Relaxed structures from a DFT study of Cl substituting for Co at the coincidence interface of Si-terminated CoSi2(111) with Ti(0001)

They can include metastable forms and reference structures, such as a clean host or a free molecule. Learned potentials proposed many of the starting structures, and made any amorphous part.

A periodic cell (ClCo34Si70Ti48), relaxed in r2SCAN with the first 33 atoms held:
153
Lattice="9.3964 3.255 0 -7.5171 6.51 0 0 0 24.5495" pbc="T T T"
Ti -2.582 3.976 19.993
Ti -0.262 5.551 19.993
Ti -2.786 6.772 19.993
Ti 3.938 2.813 20.149
Ti 2.344 4.962 20.149
Ti 5.002 5.268 20.149
Ti 0.181 2.94 20.342
Ti -5.064 4.898 20.342
Ti -0.746 8.461 20.342
Ti 1.876 1.006 20.948
Ti 7.598 4.386 20.948
Ti 1.81 7.652 20.948
Si 1.96 3.298 22.224
Si 5.571 3.313 22.224
Si 3.753 6.433 22.224
Si 0.003 0.008 22.316
Si -1.723 3.297 22.284
Si -3.803 6.368 22.284
Si -0.104 6.634 22.284
Co 3.776 2.086 22.809
Co -1.877 5.433 22.825
Co 1.795 5.466 22.809
Co 5.712 5.491 22.809
Co 0.103 2.148 22.915
Co -5.711 5.361 22.915
Co -0.022 8.79 22.915
Si -3.765 4.341 23.73
Si 0.013 4.343 23.73
Si 3.761 4.348 23.66
Si -1.878 7.614 23.73
Si 1.922 1.044 23.759
Si 7.541 4.407 23.759
Si 1.82 7.592 23.759
Si 3.761 2.169 0.628
Si -1.882 5.434 0.629
Si 1.865 5.435 0.628
Si 5.643 5.442 0.632
Si 0.02 2.183 0.678
Si -5.649 5.411 0.676
Si -0.016 8.708 0.678
Co 1.896 1.087 1.435
Co -3.756 4.345 1.426
Co 3.753 4.349 1.355
Co -0.007 4.356 1.423
Co 7.511 4.37 1.44
Co -1.887 7.601 1.422
Co 1.86 7.589 1.438
Si -0.003 0.007 2.186
Si -1.883 3.277 2.198
Si 1.881 3.269 2.172
Si 5.625 3.27 2.175
Si -3.753 6.509 2.184
Si -0.017 6.514 2.187
Si 3.752 6.51 2.18
Si 1.874 1.091 3.716
Si -3.764 4.347 3.718
Si 3.743 4.349 3.675
Si -0.013 4.359 3.714
Si 7.512 4.36 3.725
Si -1.896 7.618 3.711
Si 1.872 7.606 3.723
Co -0.002 0.012 4.473
Co -1.884 3.27 4.492
Co 1.864 3.263 4.457
Co 5.62 3.282 4.465
Co -3.769 6.518 4.468
Co -0.019 6.532 4.471
Co 3.75 6.508 4.471
Si -0.006 2.182 5.24
Si 3.739 2.181 5.206
Si -5.64 5.424 5.228
Si -1.892 5.447 5.235
Si 1.859 5.432 5.205
Si 5.625 5.444 5.243
Si -0.014 8.697 5.21
Si 1.847 3.25 6.737
Si 5.585 3.28 6.732
Si -7.494 6.501 6.738
Si -3.773 6.519 6.743
Si -0.03 6.54 6.744
Si -1.882 3.317 6.754
Si 3.739 6.51 6.753
Co 3.731 2.174 7.508
Co -5.628 5.426 7.537
Co 1.819 5.415 7.493
Co -0.029 8.725 7.513
Co -0.029 2.168 7.569
Co -1.899 5.466 7.551
Co 5.652 5.471 7.583
Si 7.5 4.351 8.056
Si 3.718 4.36 8.202
Si 1.889 7.586 8.226
Si 1.869 1.068 8.3
Si -3.747 4.407 8.347
Si -0.055 4.363 8.326
Si -1.924 7.62 8.296
Si 3.706 2.193 9.729
Si 0.135 2.253 9.748
Si 1.8 5.417 9.747
Si -0.003 8.45 9.661
Si -5.613 5.404 9.79
Si -1.912 5.49 9.814
Si 5.412 5.621 9.778
Co 3.697 4.401 10.463
Co 1.827 7.57 10.515
Co 1.815 1.079 10.676
Co -0.239 4.228 10.748
Co -1.83 7.675 10.683
Co -3.679 4.392 10.805
Cl 7.416 4.293 11.12
Si -3.759 6.691 11.211
Si 1.837 3.385 11.274
Si 0.119 6.373 11.325
Si 3.715 6.558 11.311
Si 4.924 3.061 11.68
Si 2.448 9.263 11.798
Si -1.92 3.667 12.315
Ti -0.065 8.716 12.286
Ti -0.104 1.92 12.441
Ti -1.925 6.038 12.851
Ti 2.505 1.917 13.241
Ti 3.513 4.529 13.217
Ti 0.644 4.622 13.31
Ti -4.873 5.875 13.322
Ti 2.026 7.04 13.254
Ti 6.643 4.585 13.387
Ti 5.176 6.726 13.451
Ti 5.024 2.023 13.861
Ti 1.805 9.506 14.197
Ti -1.916 4.006 14.994
Ti -0.345 6.386 15.231
Ti 0.549 2.964 15.268
Ti -3.15 6.407 15.501
Ti 6.701 2.496 15.609
Ti 2.462 5.774 15.571
Ti 3.177 3.085 15.657
Ti -5.24 4.606 15.667
Ti 5.233 4.836 15.662
Ti 1.807 0.764 15.847
Ti -1.412 1.352 15.901
Ti 1.74 8.598 16.537
Ti 4.756 1.752 17.538
Ti 0.9 4.747 17.477
Ti -3.695 3.414 17.551
Ti -1.816 5.373 17.697
Ti 3.687 4.393 17.912
Ti -1.079 2.717 18.048
Ti 0.037 7.418 17.993
Ti -4.708 6.069 18.06
Ti 1.913 2.194 18.22
Ti 6.609 3.789 18.192
Ti 2.886 6.988 18.217
Ti -0.017 0.061 19.036

A periodic cell (ClCo34Si70Ti48), relaxed in r2SCAN with the first 33 atoms held:
153
Lattice="9.3964 3.255 0 -7.5171 6.51 0 0 0 24.5495" pbc="T T T"
Ti -2.582 3.976 19.993
Ti -0.262 5.551 19.993
Ti -2.786 6.772 19.993
Ti 3.938 2.813 20.149
Ti 2.344 4.962 20.149
Ti 5.002 5.268 20.149
Ti 0.181 2.94 20.342
Ti -5.064 4.898 20.342
Ti -0.746 8.461 20.342
Ti 1.876 1.006 20.948
Ti 7.598 4.386 20.948
Ti 1.81 7.652 20.948
Si 1.96 3.298 22.224
Si 5.571 3.313 22.224
Si 3.753 6.433 22.224
Si 0.003 0.008 22.316
Si -1.723 3.297 22.284
Si -3.803 6.368 22.284
Si -0.104 6.634 22.284
Co 3.776 2.086 22.809
Co -1.877 5.433 22.825
Co 1.795 5.466 22.809
Co 5.712 5.491 22.809
Co 0.103 2.148 22.915
Co -5.711 5.361 22.915
Co -0.022 8.79 22.915
Si -3.765 4.341 23.73
Si 0.013 4.343 23.73
Si 3.761 4.348 23.66
Si -1.878 7.614 23.73
Si 1.922 1.044 23.759
Si 7.541 4.407 23.759
Si 1.82 7.592 23.759
Si 3.763 2.174 0.631
Si -1.878 5.441 0.634
Si 1.868 5.442 0.632
Si 5.646 5.45 0.633
Si 0.024 2.191 0.677
Si -5.646 5.418 0.681
Si -0.014 8.716 0.679
Co 1.899 1.093 1.439
Co -3.752 4.354 1.426
Co -0.002 4.366 1.428
Co 3.759 4.355 1.356
Co 7.514 4.381 1.441
Co -1.885 7.608 1.426
Co 1.861 7.597 1.441
Si -0.003 0.018 2.189
Si -1.877 3.288 2.2
Si 1.886 3.277 2.175
Si 5.63 3.278 2.179
Si -3.749 6.519 2.193
Si -0.015 6.526 2.201
Si 3.757 6.518 2.176
Si 1.88 1.11 3.723
Si -3.759 4.366 3.72
Si 0 4.379 3.721
Si 3.755 4.367 3.678
Si 7.521 4.381 3.729
Si -1.889 7.633 3.721
Si 1.871 7.622 3.729
Co -0.003 0.028 4.475
Co -1.873 3.298 4.492
Co 1.88 3.284 4.461
Co 5.637 3.298 4.468
Co -3.764 6.533 4.483
Co 3.754 6.528 4.465
Co -0.016 6.555 4.494
Si 0.007 2.197 5.232
Si 3.761 2.209 5.217
Si -5.65 5.449 5.23
Si 1.863 5.452 5.216
Si 5.638 5.457 5.235
Si -1.881 5.467 5.26
Si -0.008 8.724 5.253
Si 1.873 3.287 6.744
Si 5.637 3.315 6.748
Si 3.72 6.525 6.733
Si -3.76 6.584 6.748
Si 0.003 0.033 6.752
Si -1.843 3.296 6.753
Si -0.027 6.572 6.771
Co -0.001 2.196 7.542
Co 3.766 2.213 7.521
Co -5.633 5.447 7.545
Co 1.842 5.457 7.514
Co -1.9 5.479 7.605
Co 5.657 5.494 7.561
Co -0.011 8.755 7.565
Si -3.769 4.386 8.033
Si 3.737 4.395 8.239
Si 1.885 1.161 8.288
Si -0.007 4.333 8.304
Si 7.543 4.396 8.347
Si 1.833 7.614 8.287
Si -1.874 7.684 8.335
Si 3.781 2.28 9.736
Si 5.662 5.245 9.741
Si 1.808 5.423 9.727
Si -5.887 5.618 9.692
Si -0.035 2.211 9.812
Si -1.621 5.632 9.771
Si -0.012 8.811 9.81
Co 3.777 4.428 10.545
Co 1.85 1.14 10.63
Co 1.867 7.68 10.634
Co -0.087 4.297 10.694
Co -1.771 7.647 10.748
Co 7.47 4.509 10.834
Cl -3.763 4.572 10.924
Si -0.042 0.062 11.321
Si 1.961 3.308 11.299
Si 0.161 6.378 11.424
Si 5.509 3.382 11.522
Si 3.036 6.129 11.693
Si -3.724 7.434 11.69
Si -1.534 3.209 12.13
Ti -5.453 5.391 12.276
Ti 5.386 6.037 12.395
Ti -2.219 5.62 12.545
Ti -0.013 8.54 12.47
Ti 0.355 1.942 12.87
Ti 0.615 4.559 13.244
Ti 3.463 4.178 13.386
Ti 7.038 4.323 13.484
Ti 1.886 6.93 13.648
Ti 2.635 1.366 13.729
Ti 5.116 1.968 13.704
Ti 2.027 9.379 14.217
Ti -2.007 3.668 14.777
Ti 4.392 7.515 14.929
Ti -0.437 6.036 15.217
Ti -3.152 6.289 15.289
Ti 0.697 3.179 15.478
Ti -0.609 8.717 15.489
Ti 5.458 4.688 15.561
Ti 2.455 5.552 15.744
Ti 3.4 2.865 15.836
Ti 1.712 0.665 16.04
Ti -1.171 1.075 16.065
Ti 2.044 8.335 16.476
Ti -3.813 3.356 17.411
Ti -2.543 7.969 17.486
Ti -1.846 5.281 17.595
Ti 1 4.607 17.77
Ti 3.828 4.44 17.909
Ti -1.085 2.661 17.986
Ti -4.535 6.04 17.966
Ti 0.153 7.421 17.987
Ti 6.557 3.684 18.148
Ti 1.889 2.035 18.326
Ti 2.876 6.898 18.343
Ti 1.887 9.736 18.977

A periodic cell (ClCo34Si70Ti48), relaxed in r2SCAN with the first 33 atoms held:
153
Lattice="9.3964 3.255 0 -7.5171 6.51 0 0 0 24.5495" pbc="T T T"
Ti -2.582 3.976 19.993
Ti -0.262 5.551 19.993
Ti -2.786 6.772 19.993
Ti 3.938 2.813 20.149
Ti 2.344 4.962 20.149
Ti 5.002 5.268 20.149
Ti 0.181 2.94 20.342
Ti -5.064 4.898 20.342
Ti -0.746 8.461 20.342
Ti 1.876 1.006 20.948
Ti 7.598 4.386 20.948
Ti 1.81 7.652 20.948
Si 1.96 3.298 22.224
Si 5.571 3.313 22.224
Si 3.753 6.433 22.224
Si 0.003 0.008 22.316
Si -1.723 3.297 22.284
Si -3.803 6.368 22.284
Si -0.104 6.634 22.284
Co 3.776 2.086 22.809
Co -1.877 5.433 22.825
Co 1.795 5.466 22.809
Co 5.712 5.491 22.809
Co 0.103 2.148 22.915
Co -5.711 5.361 22.915
Co -0.022 8.79 22.915
Si -3.765 4.341 23.73
Si 0.013 4.343 23.73
Si 3.761 4.348 23.66
Si -1.878 7.614 23.73
Si 1.922 1.044 23.759
Si 7.541 4.407 23.759
Si 1.82 7.592 23.759
Si 3.768 2.166 0.636
Si -1.876 5.433 0.635
Si 1.87 5.434 0.636
Si 5.649 5.444 0.637
Si 0.028 2.181 0.681
Si -5.644 5.411 0.68
Si -0.01 8.708 0.681
Co 1.905 1.084 1.444
Co -3.75 4.346 1.433
Co 3.762 4.347 1.365
Co 0.001 4.353 1.431
Co 7.518 4.371 1.446
Co -1.88 7.599 1.432
Co 1.864 7.587 1.445
Si 0.004 0.007 2.2
Si -1.875 3.277 2.208
Si 1.888 3.265 2.186
Si 5.634 3.268 2.189
Si -3.743 6.508 2.207
Si -0.011 6.511 2.206
Si 3.761 6.509 2.189
Si 1.889 1.089 3.732
Si -3.754 4.348 3.731
Si 0.008 4.349 3.729
Si 3.766 4.349 3.698
Si 7.528 4.354 3.735
Si -1.873 7.608 3.73
Si 1.882 7.604 3.734
Co 0.009 0.008 4.491
Co -1.872 3.267 4.5
Co 1.891 3.258 4.479
Co 5.648 3.275 4.484
Co -3.75 6.516 4.498
Co 0.003 6.52 4.497
Co 3.757 6.516 4.484
Si 0.002 2.175 5.246
Si 3.772 2.174 5.245
Si -5.63 5.438 5.248
Si 1.877 5.428 5.248
Si 0.012 8.686 5.246
Si -1.873 5.434 5.265
Si 5.645 5.444 5.257
Si 0.015 0.008 6.774
Si 1.851 3.229 6.753
Si -1.874 3.27 6.78
Si 5.696 3.254 6.758
Si -3.74 6.522 6.778
Si 0.008 6.513 6.777
Si 3.758 6.566 6.758
Co 0 2.173 7.559
Co 3.787 2.184 7.572
Co -5.622 5.441 7.565
Co -1.868 5.436 7.577
Co 1.875 5.41 7.576
Co 5.636 5.459 7.594
Co 0.021 8.687 7.56
Si 3.77 4.351 7.951
Si 1.855 1.092 8.317
Si -0.046 4.307 8.342
Si 7.54 4.33 8.322
Si -3.75 4.417 8.349
Si -1.816 7.581 8.327
Si 1.906 7.625 8.316
Si 3.795 1.898 9.738
Si 1.622 5.536 9.745
Si -0.03 2.17 9.831
Si -5.614 5.449 9.831
Si 5.897 5.634 9.769
Si 0.037 8.676 9.809
Si -1.874 5.435 9.861
Cl 3.69 4.359 10.564
Co 1.885 1.137 10.673
Co 7.47 4.331 10.687
Co -1.82 7.616 10.715
Co 1.942 7.563 10.669
Co -0.038 4.295 10.757
Co -3.758 4.409 10.771
Si 0.009 0.009 11.297
Si 5.658 3.22 11.443
Si 0.104 6.407 11.428
Si -2.005 3.224 11.542
Si 1.715 3.187 11.515
Si 3.807 6.642 11.527
Si -3.7 6.693 11.463
Ti 0.05 8.554 12.564
Ti -5.525 5.631 12.706
Ti -1.876 5.5 12.779
Ti -0.214 2.071 12.867
Ti 3.704 4.406 13.191
Ti 2.389 1.702 13.364
Ti 6.665 4.409 13.37
Ti 0.853 4.591 13.416
Ti 2.134 6.941 13.377
Ti 5.02 1.833 13.474
Ti -3.951 3.452 13.475
Ti 1.801 9.422 14.293
Ti -1.76 3.93 15.184
Ti -0.347 6.39 15.156
Ti -3.165 6.326 15.27
Ti 6.607 2.423 15.533
Ti 3.332 2.931 15.542
Ti 0.679 2.995 15.525
Ti -5.248 4.637 15.456
Ti 5.244 4.809 15.619
Ti 2.569 5.676 15.563
Ti 1.752 0.72 15.901
Ti -1.412 1.288 15.896
Ti 1.728 8.5 16.518
Ti -3.642 3.414 17.447
Ti 0.923 4.879 17.506
Ti -2.765 8.144 17.506
Ti -1.8 5.446 17.665
Ti 3.691 4.303 17.895
Ti -1.044 2.734 18.01
Ti -4.613 6.039 17.954
Ti 0.1 7.475 18.034
Ti 1.918 2.171 18.226
Ti 6.593 3.782 18.183
Ti 2.974 6.938 18.172
Ti -0.003 0.047 19.005

A periodic cell (ClCo34Si70Ti48), relaxed in r2SCAN with the first 33 atoms held:
153
Lattice="9.3964 3.255 0 -7.5171 6.51 0 0 0 24.5495" pbc="T T T"
Ti -2.582 3.976 19.993
Ti -0.262 5.551 19.993
Ti -2.786 6.772 19.993
Ti 3.938 2.813 20.149
Ti 2.344 4.962 20.149
Ti 5.002 5.268 20.149
Ti 0.181 2.94 20.342
Ti -5.064 4.898 20.342
Ti -0.746 8.461 20.342
Ti 1.876 1.006 20.948
Ti 7.598 4.386 20.948
Ti 1.81 7.652 20.948
Si 1.96 3.298 22.224
Si 5.571 3.313 22.224
Si 3.753 6.433 22.224
Si 0.003 0.008 22.316
Si -1.723 3.297 22.284
Si -3.803 6.368 22.284
Si -0.104 6.634 22.284
Co 3.776 2.086 22.809
Co -1.877 5.433 22.825
Co 1.795 5.466 22.809
Co 5.712 5.491 22.809
Co 0.103 2.148 22.915
Co -5.711 5.361 22.915
Co -0.022 8.79 22.915
Si -3.765 4.341 23.73
Si 0.013 4.343 23.73
Si 3.761 4.348 23.66
Si -1.878 7.614 23.73
Si 1.922 1.044 23.759
Si 7.541 4.407 23.759
Si 1.82 7.592 23.759
Si 3.773 2.173 0.634
Si -1.871 5.438 0.637
Si 1.874 5.439 0.633
Si 5.651 5.451 0.634
Si 0.032 2.188 0.681
Si -5.639 5.418 0.681
Si -0.006 8.714 0.679
Co 1.91 1.094 1.443
Co -3.747 4.353 1.433
Co 0.007 4.36 1.434
Co 3.765 4.355 1.364
Co 7.519 4.38 1.443
Co -1.873 7.605 1.435
Co 1.87 7.594 1.442
Si 0.009 0.017 2.187
Si -1.869 3.286 2.204
Si 1.896 3.274 2.193
Si 5.638 3.276 2.181
Si -3.738 6.517 2.203
Si -0.002 6.519 2.207
Si 3.764 6.518 2.189
Si 1.902 1.113 3.732
Si -3.746 4.364 3.731
Si 0.02 4.363 3.731
Si 3.766 4.369 3.694
Si 7.534 4.375 3.732
Si -1.859 7.618 3.734
Si 1.892 7.62 3.731
Co 0.02 0.03 4.469
Co -1.861 3.289 4.496
Co 1.9 3.281 4.49
Co 5.646 3.29 4.47
Co -3.74 6.534 4.494
Co 0.028 6.525 4.504
Co 3.763 6.534 4.484
Si 0.017 2.196 5.244
Si 3.779 2.198 5.247
Si -5.622 5.452 5.244
Si 5.649 5.457 5.234
Si 0.014 8.711 5.205
Si 1.904 5.437 5.284
Si -1.859 5.457 5.258
Si 0.029 0.035 6.752
Si -1.862 3.32 6.781
Si 1.897 3.274 6.786
Si 5.654 3.301 6.764
Si -3.73 6.544 6.774
Si 0.057 6.515 6.792
Si 3.764 6.555 6.771
Co -0.002 2.197 7.542
Co -5.615 5.471 7.546
Co 5.638 5.507 7.53
Co 0.039 8.7 7.472
Co 3.781 2.19 7.55
Co 1.932 5.421 7.625
Co -1.836 5.488 7.567
Si 1.865 1.127 8.327
Si 7.505 4.356 8.258
Si -3.726 4.46 8.334
Si -1.825 7.648 8.336
Si 1.924 7.62 8.309
Si 3.831 4.343 8.367
Si 0.006 4.354 8.351
Si 5.686 5.659 9.738
Si 0.131 8.675 9.682
Si 3.727 2.103 9.775
Si -0.074 2.152 9.779
Si -5.633 5.531 9.802
Si -1.82 5.528 9.821
Si 1.949 5.406 9.875
Co 7.415 4.377 10.551
Co 1.787 1.109 10.678
Co -0.079 4.285 10.695
Co -3.701 4.64 10.726
Co -1.742 7.644 10.709
Co 1.926 7.626 10.686
Si 3.906 6.673 11.146
Si 1.882 3.319 11.18
Ti 4.23 4.172 11.218
Si 0.181 6.359 11.31
Si -2.086 3.235 11.377
Si 9.248 3.245 11.445
Si -3.703 6.845 11.528
Cl 6.175 2.945 11.866
Ti -0.05 2.324 12.465
Ti -1.821 5.404 12.697
Ti -5.542 5.602 12.693
Ti 2.491 6.68 13.216
Ti 0.022 7.913 13.196
Ti 2.454 1.988 13.264
Ti 5.359 6.545 13.324
Ti 6.985 4.484 13.363
Ti 1.112 4.592 13.43
Ti 4.923 1.817 13.599
Si 3.854 4.314 13.702
Ti 9.17 3.405 14.155
Ti -1.936 3.606 15.166
Ti -3.187 6.132 15.18
Ti -0.451 5.991 15.295
Ti 0.576 2.808 15.368
Ti -5.188 4.503 15.445
Ti -0.881 8.676 15.619
Ti 5.594 4.629 15.658
Ti 2.82 5.5 15.683
Ti -5.673 7.112 15.729
Ti 1.601 7.803 15.742
Ti 3.311 2.834 15.755
Ti 8.459 3.939 16.507
Ti 0.919 4.709 17.511
Ti 5.549 6.58 17.533
Ti -2.709 7.964 17.496
Ti -1.944 5.354 17.657
Ti 3.795 4.409 17.93
Ti -1.139 2.69 17.988
Ti -4.651 6.101 17.988
Ti 0.073 7.462 18.003
Ti 1.797 2.151 18.178
Ti 6.447 3.713 18.211
Ti 2.808 7.058 18.213
Ti -7.489 6.503 19.024

A periodic cell (Co35Si70Ti48), relaxed in r2SCAN with the first 33 atoms held:
153
Lattice="9.3964 3.255 0 -7.5171 6.51 0 0 0 24.5495" pbc="T T T"
Ti -2.582 3.976 19.993
Ti -0.262 5.551 19.993
Ti -2.786 6.772 19.993
Ti 3.938 2.813 20.149
Ti 2.344 4.962 20.149
Ti 5.002 5.268 20.149
Ti 0.181 2.94 20.342
Ti -5.064 4.898 20.342
Ti -0.746 8.461 20.342
Ti 1.876 1.006 20.948
Ti 7.598 4.386 20.948
Ti 1.81 7.652 20.948
Si 1.96 3.298 22.224
Si 5.571 3.313 22.224
Si 3.753 6.433 22.224
Si 0.003 0.008 22.316
Si -1.723 3.297 22.284
Si -3.803 6.368 22.284
Si -0.104 6.634 22.284
Co 3.776 2.086 22.809
Co -1.877 5.433 22.825
Co 1.795 5.466 22.809
Co 5.712 5.491 22.809
Co 0.103 2.148 22.915
Co -5.711 5.361 22.915
Co -0.022 8.79 22.915
Si -3.765 4.341 23.73
Si 0.013 4.343 23.73
Si 3.761 4.348 23.66
Si -1.878 7.614 23.73
Si 1.922 1.044 23.759
Si 7.541 4.407 23.759
Si 1.82 7.592 23.759
Si 3.769 2.166 0.64
Si -1.875 5.434 0.642
Si 1.871 5.432 0.64
Si 5.648 5.445 0.64
Si 0.026 2.181 0.686
Si -5.643 5.412 0.686
Si -0.011 8.706 0.686
Co -3.75 4.348 1.44
Co 3.764 4.347 1.374
Co 0.002 4.353 1.44
Co -1.88 7.6 1.444
Co 1.903 1.086 1.451
Co 7.513 4.369 1.453
Co 1.866 7.586 1.45
Si 0.001 0.006 2.207
Si -1.875 3.276 2.216
Si 1.891 3.266 2.205
Si 5.633 3.267 2.213
Si -3.745 6.51 2.224
Si -0.008 6.512 2.22
Si 3.761 6.509 2.203
Si 1.883 1.093 3.747
Si 0.008 4.349 3.745
Si -3.758 4.353 3.745
Si 3.763 4.351 3.711
Si 7.516 4.351 3.749
Si -1.875 7.61 3.749
Si 1.879 7.601 3.745
Co -0.001 0.003 4.497
Co -1.877 3.263 4.509
Co 1.895 3.261 4.504
Co 5.635 3.271 4.519
Co -3.756 6.527 4.521
Co 0.007 6.518 4.517
Co 3.757 6.515 4.501
Si 0.007 2.174 5.251
Si 3.766 2.181 5.303
Si -5.637 5.431 5.261
Si -1.877 5.433 5.263
Si 1.886 5.425 5.283
Si 5.635 5.439 5.285
Si -0.001 8.688 5.276
Si -0.003 0.002 6.79
Si -1.886 3.265 6.798
Si 1.9 3.255 6.804
Si 5.638 3.278 6.818
Si -3.753 6.532 6.813
Si 0.011 6.512 6.808
Si 3.747 6.521 6.805
Co 0.004 2.174 7.537
Co 3.778 2.188 7.637
Co -5.639 5.441 7.554
Co -1.873 5.436 7.555
Co 1.881 5.413 7.6
Co 5.622 5.462 7.604
Co -0.004 8.682 7.58
Si -0.022 4.326 8.345
Si 7.518 4.347 8.307
Si 1.884 7.602 8.348
Si 1.88 1.1 8.353
Si -3.754 4.394 8.369
Si 3.767 4.35 8.399
Si -1.855 7.577 8.386
Si -0.031 2.12 9.775
Si -1.851 5.44 9.803
Si 1.859 5.373 9.84
Si -5.644 5.488 9.803
Si 0.01 8.654 9.847
Si 3.852 2.099 9.915
Si 5.651 5.468 9.857
Co 7.541 4.338 10.63
Co 1.835 1.062 10.695
Co -0.131 4.244 10.688
Co -3.726 4.56 10.731
Co 1.909 7.582 10.681
Co -1.757 7.47 10.799
Si 1.74 3.222 11.175
Co 5.715 3.189 11.21
Si 3.871 6.721 11.181
Ti 3.878 4.297 11.293
Si -2.099 3.223 11.366
Si 9.354 3.249 11.381
Si 0.186 6.285 11.38
Si -3.742 6.706 11.512
Ti -0.158 2.317 12.558
Ti -1.825 5.396 12.702
Ti 0.051 8.336 12.658
Ti -5.61 5.581 12.799
Ti 6.634 4.308 13.135
Ti 2.391 6.624 13.208
Ti 2.401 1.938 13.285
Ti 4.949 1.869 13.285
Ti 5.326 6.597 13.337
Ti 1.125 4.487 13.439
Si 3.849 4.299 13.743
Ti 9.027 3.486 14.175
Ti -1.897 3.589 15.044
Ti -3.228 6.18 15.11
Ti -0.45 5.992 15.223
Ti -0.91 8.635 15.406
Ti 0.587 2.809 15.48
Ti 4.173 7.744 15.476
Ti 5.606 4.611 15.615
Ti 3.326 2.756 15.739
Ti 2.786 5.491 15.702
Ti 1.578 7.811 15.665
Ti -5.753 7.079 15.776
Ti 8.379 3.876 16.513
Ti -3.802 3.291 17.495
Ti 0.884 4.751 17.517
Ti -2.663 7.973 17.483
Ti -1.928 5.362 17.6
Ti 3.8 4.415 17.913
Ti 0.066 7.446 17.922
Ti -1.118 2.678 17.99
Ti -4.616 6.109 17.974
Ti 1.802 2.171 18.175
Ti 6.425 3.734 18.214
Ti 2.819 7.092 18.182
Ti -7.487 6.515 19.012

A slab (ClCo34Si70Ti48, net moment 15.3 μB), relaxed in r2SCAN with the first 33 atoms held:
153
Lattice="9.3964 3.255 0 -7.5171 6.51 0 0 0 35.7" pbc="T T F"
Ti -2.58 3.977 13.349
Ti -0.26 5.552 13.349
Ti -2.784 6.773 13.349
Ti 3.94 2.814 13.506
Ti 2.346 4.963 13.506
Ti 5.004 5.27 13.506
Ti 0.183 2.941 13.698
Ti -5.062 4.899 13.698
Ti -0.744 8.462 13.698
Ti 1.878 1.007 14.305
Ti 7.6 4.387 14.305
Ti 1.812 7.653 14.305
Si -1.721 3.299 15.64
Si 1.962 3.299 15.58
Si 5.573 3.314 15.58
Si -3.801 6.369 15.64
Si 3.755 6.434 15.58
Si -0.102 6.635 15.64
Si 0.005 0.009 15.672
Co 3.778 2.088 16.165
Co -1.875 5.434 16.181
Co 1.797 5.467 16.165
Co 5.714 5.493 16.165
Co 0.105 2.149 16.272
Co -5.709 5.362 16.272
Co -0.02 8.791 16.272
Si 3.763 4.349 17.016
Si 1.924 1.046 17.115
Si -3.763 4.343 17.086
Si 0.015 4.344 17.086
Si 7.544 4.408 17.115
Si -1.876 7.615 17.086
Si 1.822 7.593 17.115
Cl -3.436 4.929 4.609
Ti -1.792 5.431 6.421
Ti 5.608 6.49 6.416
Ti 0.966 4.819 6.539
Ti -4.707 6.024 6.494
Ti 4.793 1.731 6.552
Ti 1.945 2.108 6.626
Ti -0.868 2.608 6.646
Ti 3.789 4.371 6.555
Ti 0.061 7.619 6.633
Ti 6.693 3.852 6.665
Ti 2.737 7.082 6.665
Ti -7.478 6.492 6.853
Ti -2.176 3.792 8.662
Ti -4.959 4.342 8.7
Ti -0.276 5.954 8.735
Ti -3.079 6.517 8.659
Ti 6.307 2.198 8.822
Ti 3.448 2.73 8.787
Ti 0.687 3.246 8.796
Ti 5.4 4.877 8.772
Ti 2.554 5.461 8.789
Ti 1.627 0.563 8.972
Ti 8.186 4.295 9.089
Ti 1.638 8.139 9.066
Ti 4.791 1.719 11.092
Ti 3.773 4.345 11.112
Ti 1 4.755 11.095
Ti -1.88 5.431 11.108
Ti 5.515 6.556 11.061
Ti -4.647 5.996 11.248
Ti -0.991 2.754 11.273
Ti 0.014 7.56 11.28
Ti 1.908 2.1 11.473
Ti 6.618 3.861 11.486
Ti 2.762 7.056 11.49
Ti 0 0.006 12.134
Si 3.769 2.167 18.546
Si -1.874 5.435 18.546
Si 1.872 5.435 18.546
Si 5.651 5.445 18.546
Si 0.029 2.181 18.591
Si -5.644 5.412 18.591
Si -0.008 8.709 18.591
Co -3.748 4.348 19.346
Co 3.766 4.348 19.279
Co 0.002 4.355 19.349
Co 1.905 1.085 19.362
Co 7.518 4.37 19.364
Co -1.877 7.6 19.35
Co 1.866 7.588 19.364
Si 0.004 0.007 20.122
Si -1.873 3.277 20.126
Si 1.891 3.267 20.105
Si 5.637 3.268 20.114
Si -3.743 6.51 20.126
Si -0.008 6.513 20.133
Si 3.764 6.51 20.107
Si 3.765 4.351 21.616
Si 1.888 1.093 21.66
Si -3.752 4.346 21.651
Si 0.008 4.351 21.654
Si 7.529 4.354 21.664
Si -1.879 7.61 21.659
Si 1.879 7.599 21.664
Co 0.011 0.004 22.422
Co -1.87 3.268 22.422
Co 1.891 3.266 22.4
Co 5.641 3.275 22.416
Co -3.756 6.513 22.422
Co -0.005 6.52 22.434
Co 3.764 6.512 22.404
Si 0.011 2.177 23.173
Si 3.766 2.179 23.169
Si -5.634 5.425 23.187
Si -1.878 5.433 23.192
Si 1.881 5.431 23.171
Si 5.644 5.436 23.183
Si 0.001 8.693 23.177
Si -1.87 3.254 24.709
Si 1.886 3.263 24.707
Si 5.642 3.278 24.724
Si -7.497 6.509 24.727
Si -3.747 6.523 24.71
Si -0.012 6.509 24.734
Si 3.754 6.517 24.698
Co 0.006 2.178 25.475
Co 3.765 2.176 25.473
Co -5.607 5.422 25.501
Co -1.894 5.411 25.507
Co 1.885 5.433 25.474
Co 5.635 5.456 25.497
Co 0.004 8.688 25.473
Si 1.88 1.098 26.248
Si 3.76 4.338 26.247
Si 7.519 4.338 26.247
Si -1.865 7.601 26.249
Si 1.88 7.609 26.249
Si -3.754 4.343 26.267
Si 0.015 4.345 26.251
Si 0.017 2.167 27.768
Si 3.767 2.188 27.767
Si -5.59 5.424 27.781
Si -1.903 5.397 27.786
Si 1.872 5.427 27.767
Si 5.629 5.476 27.782
Si 0.007 8.686 27.775
Co 1.884 1.061 28.544
Co -0.017 4.361 28.546
Co 3.791 4.358 28.541
Co 7.459 4.365 28.541
Co -1.858 7.536 28.542
Co 1.935 7.647 28.544
Si -0.055 0.053 29.181
Si -1.765 3.195 29.2
Si 5.635 3.187 29.176
Si 1.886 3.261 29.184
Si 0.076 6.546 29.179
Si 3.652 6.452 29.202
Si -3.75 6.644 29.203
